Relaxed crystal structures

Ag13Au3 (Amm2), relaxed in r2SCAN:
{"group": "Amm2", "cell": {"a": 8.233, "b": 8.203, "c": 8.208}, "sites": [["Ag", "2a", 0, 0, 0.0004], ["Ag", "2a", 0, 0, 0.5001], ["Ag", "2b", 0.5, 0, 0], ["Ag", "4c", 0.2498, 0, 0.2501], ["Ag", "4d", 0, 0.2496, 0.2502], ["Ag", "4e", 0.5, 0.2497, 0.2497], ["Ag", "8f", 0.2498, 0.2498, 0.0003], ["Au", "2b", 0.5, 0, 0.4987], ["Au", "4c", 0.2495, 0, 0.7507]]}

Y3Au7Si4 (C2/m), relaxed in r2SCAN:
{"group": "C2/m", "cell": {"a": 15.896, "b": 4.266, "c": 9.507, "beta": 125.88}, "sites": [["Y", "2a", 0, 0, 0], ["Y", "4i", 0.3146, 0, 0.3163], ["Au", "2c", 0, 0, 0.5], ["Au", "4i", 0.1559, 0, 0.4111], ["Au", "4i", 0.3184, 0, 0.962], ["Au", "4i", 0.4942, 0, 0.7129], ["Si", "4i", 0.1207, 0, 0.8373], ["Si", "4i", 0.3347, 0, 0.7195]]}

SmAuCd (P-62m), relaxed in r2SCAN:
{"group": "P-62m", "cell": {"a": 7.815, "c": 3.974}, "sites": [["Sm", "3f", 0.405, 0, 0], ["Au", "1a", 0, 0, 0], ["Au", "2d", "1/3", "2/3", 0.5], ["Cd", "3g", 0.7412, 0, 0.5]]}

Rb2NaAu2 (Immm), relaxed in r2SCAN:
{"group": "Immm", "cell": {"a": 10.194, "b": 7.314, "c": 4.85}, "sites": [["Na", "2a", 0, 0, 0], ["Au", "4h", 0, 0.2128, 0.5], ["Rb", "4f", 0.1834, 0.5, 0]]}

La2Rh2Au (P4/mbm), relaxed in r2SCAN:
{"group": "P4/mbm", "cell": {"a": 7.554, "c": 3.903}, "sites": [["La", "4h", 0.1758, 0.6758, 0.5], ["Rh", "4g", 0.3664, 0.8664, 0], ["Au", "2a", 0, 0, 0]]}
